Relaxed structures: LiMn3S4F2

A uniaxial stress strained LiMn3S4F2 along [11-20]. Positive strain is tensile. Indices refer to the conventional cell of the ordered crystal (P-3m1). The atoms and the rest of the lattice relaxed, so that the only stress is the imposed one.

LiMn3S4F2 (P-3m1), -2% uniaxial strain along [11-20], spin-polarized, relaxed in r2SCAN+rVV10:
{"group": "C2/m", "cell": {"a": 5.936, "b": 3.327, "c": 15.917, "beta": 90.08}, "sites": [["F", "4i", 0.1573, 0.5, 0.7439], ["Li", "2a", 0, 0, 0], ["Mn", "2c", 0, 0, 0.5], ["Mn", "4i", 0.005, 0, 0.1966], ["S", "4i", 0.1686, 0.5, 0.4184], ["S", "4i", 0.1708, 0.5, 0.1051]]}

LiMn3S4F2 (P-3m1), -2% uniaxial strain along [11-20], spin-polarized, relaxed in rVV10:
{"group": "C2/m", "cell": {"a": 6.009, "b": 3.361, "c": 15.87, "beta": 90.2}, "sites": [["F", "4i", 0.1538, 0.5, 0.2565], ["Li", "2a", 0, 0, 0], ["Mn", "2c", 0, 0, 0.5], ["Mn", "4i", 0.0059, 0, 0.803], ["S", "4i", 0.1697, 0.5, 0.5822], ["S", "4i", 0.1709, 0.5, 0.8944]]}

LiMn3S4F2 (P-3m1), -1% uniaxial strain along [11-20], spin-polarized, relaxed in r2SCAN+rVV10:
{"group": "C2/m", "cell": {"a": 5.909, "b": 3.361, "c": 15.884, "beta": 90.03}, "sites": [["F", "4i", 0.1615, 0.5, 0.7438], ["Li", "2a", 0, 0, 0], ["Mn", "2c", 0, 0, 0.5], ["Mn", "4i", 0.0027, 0, 0.1968], ["S", "4i", 0.1677, 0.5, 0.4185], ["S", "4i", 0.1689, 0.5, 0.1053]]}

LiMn3S4F2 (P-3m1), -1% uniaxial strain along [11-20], spin-polarized, relaxed in rVV10:
{"group": "C2/m", "cell": {"a": 5.974, "b": 3.395, "c": 15.838, "beta": 90.09}, "sites": [["F", "4i", 0.1601, 0.5, 0.2565], ["Li", "2a", 0, 0, 0], ["Mn", "2c", 0, 0, 0.5], ["Mn", "4i", 0.003, 0, 0.8028], ["S", "4i", 0.1682, 0.5, 0.5822], ["S", "4i", 0.1688, 0.5, 0.8942]]}

LiMn3S4F2 (P-3m1), +1% uniaxial strain along [11-20], spin-polarized, relaxed in r2SCAN+rVV10:
{"group": "C2/m", "cell": {"a": 5.855, "b": 3.429, "c": 15.803, "beta": 90.08}, "sites": [["F", "4i", 0.1714, 0.5, 0.2563], ["Li", "2a", 0, 0, 0], ["Mn", "2c", 0, 0, 0.5], ["Mn", "4i", 0.0026, 0, 0.1973], ["S", "4i", 0.1645, 0.5, 0.8942], ["S", "4i", 0.1658, 0.5, 0.5815]]}

LiMn3S4F2 (P-3m1), +1% uniaxial strain along [11-20], spin-polarized, relaxed in rVV10:
{"group": "C2/m", "cell": {"a": 5.912, "b": 3.464, "c": 15.764, "beta": 90.01}, "sites": [["F", "4i", 0.173, 0.5, 0.2566], ["Li", "2a", 0, 0, 0], ["Mn", "2c", 0, 0, 0.5], ["Mn", "4i", 0.0035, 0, 0.1976], ["S", "4i", 0.1641, 0.5, 0.8938], ["S", "4i", 0.1656, 0.5, 0.5821]]}

LiMn3S4F2 (P-3m1), +2% uniaxial strain along [11-20], spin-polarized, relaxed in r2SCAN+rVV10:
{"group": "C2/m", "cell": {"a": 5.834, "b": 3.463, "c": 15.751, "beta": 90.21}, "sites": [["F", "4i", 0.1759, 0.5, 0.2565], ["Li", "2a", 0, 0, 0], ["Mn", "2c", 0, 0, 0.5], ["Mn", "4i", 0.0051, 0, 0.1975], ["S", "4i", 0.1625, 0.5, 0.894], ["S", "4i", 0.1653, 0.5, 0.5815]]}

LiMn3S4F2 (P-3m1), +2% uniaxial strain along [11-20], spin-polarized, relaxed in rVV10:
{"group": "C2/m", "cell": {"a": 5.889, "b": 3.498, "c": 15.718, "beta": 90.1}, "sites": [["F", "4i", 0.178, 0.5, 0.2568], ["Li", "2a", 0, 0, 0], ["Mn", "2c", 0, 0, 0.5], ["Mn", "4i", 0.0062, 0, 0.1977], ["S", "4i", 0.1622, 0.5, 0.8936], ["S", "4i", 0.165, 0.5, 0.5821]]}

LiMn3S4F2 (P-3m1), +2% uniaxial strain along [11-20], other dimensions held, spin-polarized, relaxed in r2SCAN+rVV10:
{"group": "C2/m", "cell": {"a": 5.881, "b": 3.463, "c": 15.86, "beta": 90.0}, "sites": [["F", "4i", 0.1729, 0.5, 0.2549], ["Li", "2a", 0, 0, 0], ["Mn", "2c", 0, 0, 0.5], ["Mn", "4i", 0.0028, 0, 0.1964], ["S", "4i", 0.1642, 0.5, 0.8942], ["S", "4i", 0.1652, 0.5, 0.5807]]}

LiMn3S4F2 (P-3m1), +2% uniaxial strain along [11-20], other dimensions held, spin-polarized, relaxed in rVV10:
{"group": "C2/m", "cell": {"a": 5.941, "b": 3.498, "c": 15.805, "beta": 90.0}, "sites": [["F", "4i", 0.1749, 0.5, 0.2556], ["Li", "2a", 0, 0, 0], ["Mn", "2c", 0, 0, 0.5], ["Mn", "4i", 0.0037, 0, 0.1969], ["S", "4i", 0.164, 0.5, 0.8936], ["S", "4i", 0.1653, 0.5, 0.5814]]}
